Relaxed point defects in PdSeO3 (C2/m)

Each is one defect in a periodic cell, named by the atoms that it adds and removes. Nearby atoms may have rearranged, and its site needn't be the most stable one. Unless it was free, the lattice is the bulk crystal's, which may come from another functional.

One interstitial Na atom (NaO30Pd10Se10, charge -1), loosely relaxed in r2SCAN+rVV10:
51
Lattice="-6.4822 -3.5408 6.2665 -6.6813 -3.5408 -6.1984 3.1913 -7.0816 -6.2495" pbc="T T T"
O -2.543 -9.22 -10.58
Se -3.448 -10.585 -10.152
Se -6.764 -10.563 -8.491
Se -3.448 -7.049 -8.532
O -4.442 -8.361 -8.154
O -2.259 -7.153 -7.169
O -5.581 -10.64 -7.148
Pd -1.745 -8.902 -6.313
Pd -5.115 -8.811 -6.295
Pd -1.714 -5.424 -6.273
Pd -8.323 -12.306 -6.161
Pd -4.971 -5.28 -6.166
Pd -8.266 -8.785 -6.141
O -4.538 -7.07 -5.379
O -7.795 -10.562 -5.295
O 2.056 -7.046 -5.324
Na -3.579 -10.674 -4.878
O -2.575 -8.576 -4.471
O -5.613 -9.346 -4.354
O -2.319 -5.909 -4.392
O 0.81 -4.842 -4.385
O -8.981 -8.337 -4.302
O -5.7 -4.849 -4.325
Se -3.391 -7.153 -3.998
Se -6.635 -10.637 -3.925
Se -6.592 -7.16 -2.268
Se -3.18 -3.585 -2.217
O -7.464 -8.547 -1.855
O -1.079 -8.329 -1.857
O -7.626 -5.867 -1.92
O -4.161 -2.246 -1.889
O -10.805 -9.218 -1.781
O -0.938 -5.637 -1.81
O -4.075 -4.964 -1.814
O -4.177 -9.264 -1.744
O -0.846 -1.354 -1.73
O -5.463 -7.109 -0.849
O -2.122 -3.491 -0.767
O -11.948 -7.031 -0.691
Pd -8.353 -5.408 -0.078
Pd -4.896 -5.371 -0.009
Pd -4.955 -8.836 0.063
Pd -1.657 -1.72 0.072
O -7.789 -7.159 0.821
O -4.455 -3.585 0.857
O -5.781 -5.692 1.797
O -8.867 -4.884 1.855
O -2.498 -2.088 1.853
Se -6.685 -7.079 2.229
Se -3.315 -3.501 2.28
Se -6.41 -3.527 4.163

One interstitial Na atom (NaO30Pd10Se10, atomic moments summing to 1 μB), loosely relaxed in r2SCAN+rVV10:
51
Lattice="-6.4822 -3.5408 6.2665 -6.6813 -3.5408 -6.1984 3.1913 -7.0816 -6.2495" pbc="T T T"
O -2.577 -9.232 -10.559
Se -3.476 -10.603 -10.138
Se -3.449 -7.068 -8.485
Se -6.757 -10.596 -8.441
O -4.427 -8.388 -8.099
O -5.574 -10.658 -7.1
O -2.247 -7.166 -7.135
Pd -1.745 -8.911 -6.287
Pd -5.13 -8.827 -6.253
Pd -1.723 -5.434 -6.246
Pd -8.325 -12.333 -6.12
Pd -8.273 -8.813 -6.12
Pd -4.985 -5.3 -6.122
O -7.82 -10.582 -5.266
O -4.566 -7.088 -5.337
O 2.041 -7.068 -5.32
Na -3.592 -10.684 -4.834
O -2.569 -8.577 -4.462
O -2.372 -5.884 -4.387
O 0.794 -4.877 -4.382
O -5.649 -9.356 -4.327
O -9.005 -8.359 -4.298
O -5.734 -4.873 -4.299
Se -3.397 -7.162 -3.98
Se -6.66 -10.655 -3.901
Se -6.581 -7.168 -2.229
Se -3.182 -3.6 -2.184
O -7.603 -5.872 -1.865
O -7.431 -8.565 -1.802
O -1.046 -8.378 -1.802
O -0.937 -5.67 -1.773
O -4.065 -4.986 -1.775
O -4.15 -2.255 -1.843
O -4.158 -9.285 -1.711
O -10.79 -9.234 -1.72
O -0.823 -1.387 -1.697
O -5.436 -7.124 -0.825
O -2.113 -3.517 -0.745
O -11.94 -7.055 -0.647
Pd -8.356 -5.422 -0.04
Pd -4.898 -5.386 0.009
Pd -4.944 -8.855 0.08
Pd -1.649 -1.747 0.088
O -7.794 -7.175 0.841
O -4.477 -3.601 0.868
O -5.785 -5.713 1.799
O -8.894 -4.904 1.876
O -2.522 -2.101 1.852
Se -6.682 -7.102 2.237
Se -3.328 -3.517 2.285
Se -6.394 -3.553 4.203

One interstitial Na atom (NaO72Pd24Se24, charge +1), relaxed in r2SCAN+rVV10:
121
Lattice="0.1991 0 12.4649 9.773 -7.0816 -6.2835 9.773 7.0816 -6.2835" pbc="T T T"
O 18.39 -0.021 -11.674
Se 19.551 -0.015 -10.3
Se 16.305 -0.024 -8.607
O 15.415 -1.391 -8.158
O 15.417 1.343 -8.156
O 17.495 -0.028 -7.246
O 14.229 -3.564 -7.146
O 14.224 3.513 -7.14
Pd 11.421 -1.777 -6.276
Pd 14.708 -1.798 -6.323
Pd 11.415 1.744 -6.276
Pd 14.705 1.747 -6.321
Pd 11.44 -5.303 -6.234
Pd 11.447 5.272 -6.227
O 15.21 -0.026 -5.498
O 11.906 -3.533 -5.42
O 8.588 -0.018 -5.432
O 11.904 3.498 -5.418
Na 19.47 -0.041 -4.935
O 13.996 -2.189 -4.491
O 10.656 -1.38 -4.465
O 17.305 -1.355 -4.541
O 10.654 1.344 -4.465
O 17.313 1.3 -4.536
O 13.99 2.138 -4.49
O 7.354 2.168 -4.453
O 10.682 -5.724 -4.426
O 7.337 -4.933 -4.429
O 7.364 -2.203 -4.449
O 7.326 4.897 -4.433
O 10.696 5.7 -4.416
Se 13.08 -3.547 -4.059
Se 9.74 -0.019 -4.053
Se 16.324 -0.024 -4.119
Se 13.077 3.497 -4.055
Se 6.436 -3.556 -4.033
Se 6.427 3.52 -4.033
Se 9.874 -3.55 -2.324
Se 6.566 -0.035 -2.28
Se 13.184 -0.022 -2.309
Se 9.865 3.486 -2.332
O 8.935 -4.903 -1.915
O 8.978 -2.188 -1.884
O 15.586 -2.181 -1.894
O 12.27 -1.387 -1.902
O 5.655 1.327 -1.856
O 12.265 1.339 -1.898
O 8.986 2.111 -1.898
O 15.586 2.145 -1.893
O 8.908 4.827 -1.925
O 5.661 -1.398 -1.849
O 11.047 -3.575 -0.954
O 11.026 3.511 -0.954
O 7.732 -0.036 -0.91
O 14.326 -0.015 -0.923
O 1.23 -0.017 -0.731
Pd 8.152 -5.309 -0.124
Pd 11.544 -5.341 -0.136
Pd 8.212 -1.791 -0.072
Pd 11.515 -1.809 -0.097
Pd 14.8 -1.783 -0.087
Pd 8.209 1.724 -0.086
Pd 11.498 1.75 -0.095
Pd 14.8 1.753 -0.086
Pd 8.145 5.248 -0.129
Pd 11.556 5.26 -0.127
Pd 4.931 -1.802 -0.022
Pd 4.929 1.747 -0.029
O 8.665 -3.566 0.745
O 11.943 -0.027 0.746
O 8.657 3.502 0.725
O 5.4 -0.026 0.804
O 10.686 -4.998 1.672
O 10.793 -2.278 1.723
O 14.021 -1.374 1.719
O 7.472 1.337 1.741
O 14.004 1.355 1.714
O 10.748 2.202 1.721
O 10.684 4.924 1.674
O 4.205 -2.216 1.804
O 7.472 -1.391 1.751
O 4.206 2.167 1.796
Se 9.824 -3.594 2.121
Se 13.1 -0.015 2.128
Se 9.797 3.532 2.114
Se 6.564 -0.025 2.172
Se 13.267 -3.553 3.946
Se 13.264 3.516 3.95
Se 6.726 -3.57 3.989
Se 3.48 -0.037 3.967
Se 9.983 -0.02 3.967
Se 6.722 3.53 3.991
O 9.115 -5.746 4.446
O 12.345 -4.906 4.385
O 5.806 -2.207 4.392
O 12.371 -2.183 4.369
O 2.586 -1.423 4.371
O 9.077 -1.389 4.38
O 2.541 1.32 4.354
O 9.073 1.346 4.38
O 12.361 2.149 4.365
O 5.802 2.168 4.395
O 12.351 4.874 4.391
O 9.14 5.686 4.454
O 11.134 -0.017 5.346
O 7.863 -3.569 5.38
O 4.586 -0.017 5.375
O 7.858 3.53 5.382
Pd 8.324 -5.332 6.242
Pd 5.062 -1.79 6.204
Pd 8.325 -1.792 6.201
Pd 5.035 1.761 6.201
Pd 8.319 1.753 6.2
Pd 8.328 5.286 6.244
O 5.495 -3.561 7.042
O 2.206 -0.04 7.025
O 5.486 3.531 7.039
O 4.307 -1.355 8.016
O 4.233 1.376 8.004
Se 3.381 -0.011 8.435
Se 0.286 -0.022 10.391

One interstitial Na atom (NaO30Pd10Se10, charge +1), loosely relaxed in HSE06:
51
Lattice="-6.4822 -3.5408 6.2665 -6.6813 -3.5408 -6.1984 3.1913 -7.0816 -6.2495" pbc="T T T"
O -2.597 -9.259 -10.571
Se -3.507 -10.613 -10.178
Se -6.726 -10.614 -8.382
Se -3.439 -7.071 -8.43
O -4.392 -8.391 -8.024
O -7.662 -11.933 -7.935
O -5.542 -10.653 -7.059
O -2.231 -7.154 -7.129
Pd -1.723 -8.903 -6.301
Pd -1.73 -5.408 -6.272
Pd -5.112 -8.844 -6.236
Pd -8.339 -12.356 -6.096
Pd -8.296 -8.821 -6.114
Pd -5.017 -5.313 -6.117
O -4.597 -7.113 -5.364
O -7.831 -10.596 -5.275
O 2.035 -7.069 -5.34
Na -3.567 -10.678 -4.773
O -2.579 -8.545 -4.514
O -2.452 -5.867 -4.461
O -5.695 -9.353 -4.379
O 0.75 -4.864 -4.42
O -9.032 -8.351 -4.323
O -5.776 -4.876 -4.327
Se -6.678 -10.658 -3.957
Se -3.421 -7.158 -4.041
Se -6.559 -7.147 -2.184
Se -3.16 -3.595 -2.148
O -7.407 -8.533 -1.78
O -7.567 -5.856 -1.804
O -4.05 -4.964 -1.761
O -4.123 -2.261 -1.819
O -10.767 -9.251 -1.672
O -4.145 -9.308 -1.69
O -0.9 -5.706 -1.729
O -0.798 -1.381 -1.674
O -5.426 -7.115 -0.819
O -2.105 -3.529 -0.731
O -11.948 -7.064 -0.622
Pd -8.323 -5.402 -0.031
Pd -4.891 -5.375 -0.008
Pd -4.941 -8.856 0.074
Pd -1.65 -1.752 0.085
O -7.804 -7.151 0.807
O -4.475 -3.589 0.836
O -5.8 -5.726 1.752
O -8.924 -4.899 1.824
O -2.532 -2.121 1.832
Se -6.699 -7.092 2.189
Se -3.347 -3.519 2.237
Se -6.38 -3.558 4.237

One interstitial Na atom (NaO30Pd10Se10, atomic moments summing to 1 μB), relaxed in HSE06:
51
Lattice="-6.4822 -3.5408 6.2665 -6.6813 -3.5408 -6.1984 3.1913 -7.0816 -6.2495" pbc="T T T"
O -2.594 -9.221 -10.584
Se -3.496 -10.57 -10.166
Se -3.373 -7.017 -8.451
Se -6.763 -10.655 -8.42
O -4.317 -8.338 -8.171
O -5.581 -10.768 -7.152
O -2.213 -7.157 -7.087
Pd -1.753 -8.908 -6.276
Pd -5.15 -8.805 -6.267
Pd -1.692 -5.431 -6.238
Pd -8.356 -12.341 -6.13
Pd -8.266 -8.821 -6.13
Pd -4.969 -5.264 -6.08
O -7.836 -10.595 -5.313
O 2.04 -7.061 -5.329
O -4.53 -7.006 -5.255
Na -3.657 -10.64 -4.812
O -2.581 -8.548 -4.489
O -2.299 -5.883 -4.392
O 0.777 -4.848 -4.414
O -5.729 -9.419 -4.255
O -9.027 -8.348 -4.337
O -5.751 -4.826 -4.293
Se -3.36 -7.121 -3.992
Se -6.715 -10.717 -3.944
Se -6.557 -7.197 -2.199
Se -3.178 -3.597 -2.141
O -7.403 -8.575 -1.775
O -1.099 -8.391 -1.801
O -7.574 -5.91 -1.848
O -4.151 -2.276 -1.805
O -4.156 -9.308 -1.689
O -0.888 -5.714 -1.741
O -4.056 -4.973 -1.748
O -0.817 -1.374 -1.677
O -10.725 -9.215 -1.645
O -5.434 -7.124 -0.82
O -2.105 -3.521 -0.739
O -11.962 -7.057 -0.638
Pd -8.348 -5.457 -0.071
Pd -4.917 -5.376 -0.002
Pd -4.94 -8.853 0.078
Pd -1.646 -1.75 0.091
O -7.784 -7.171 0.819
O -4.492 -3.6 0.848
O -5.822 -5.707 1.761
O -8.941 -4.939 1.792
O -2.535 -2.124 1.829
Se -6.693 -7.094 2.2
Se -3.348 -3.526 2.233
Se -6.394 -3.556 4.229

One interstitial Na atom (NaO30Pd10Se10, charge -1), relaxed in HSE06:
51
Lattice="-6.4822 -3.5408 6.2665 -6.6813 -3.5408 -6.1984 3.1913 -7.0816 -6.2495" pbc="T T T"
O -2.563 -9.223 -10.61
Se -3.461 -10.576 -10.197
Se -6.749 -10.56 -8.45
Se -3.434 -7.032 -8.503
O -4.428 -8.327 -8.154
O -2.271 -7.153 -7.155
O -5.575 -10.636 -7.141
Pd -1.769 -8.906 -6.306
Pd -5.106 -8.799 -6.305
Pd -1.707 -5.431 -6.265
Pd -8.322 -12.304 -6.168
Pd -4.963 -5.266 -6.161
Pd -8.271 -8.781 -6.143
O -4.534 -7.048 -5.381
O -7.8 -10.557 -5.324
O 2.065 -7.053 -5.348
Na -3.594 -10.677 -4.844
O -2.591 -8.552 -4.482
O -5.636 -9.357 -4.371
O -2.328 -5.912 -4.401
O 0.82 -4.839 -4.409
O -8.996 -8.32 -4.327
O -5.716 -4.826 -4.346
Se -6.656 -10.631 -3.966
Se -3.401 -7.137 -4.024
Se -6.574 -7.184 -2.24
Se -3.182 -3.585 -2.181
O -7.595 -5.9 -1.916
O -4.165 -2.268 -1.866
O -10.79 -9.215 -1.754
O -7.452 -8.55 -1.835
O -1.064 -8.312 -1.834
O -0.926 -5.648 -1.784
O -4.071 -4.951 -1.79
O -4.164 -9.286 -1.726
O -0.822 -1.349 -1.702
O -5.459 -7.122 -0.839
O -2.126 -3.487 -0.759
O -11.95 -7.024 -0.688
Pd -8.335 -5.412 -0.084
Pd -4.906 -5.379 0
Pd -4.951 -8.844 0.057
Pd -1.653 -1.726 0.071
O -7.772 -7.172 0.821
O -4.458 -3.592 0.859
O -5.79 -5.722 1.785
O -8.901 -4.87 1.836
O -2.511 -2.102 1.822
Se -6.684 -7.1 2.203
Se -3.329 -3.501 2.241
Se -6.4 -3.532 4.193
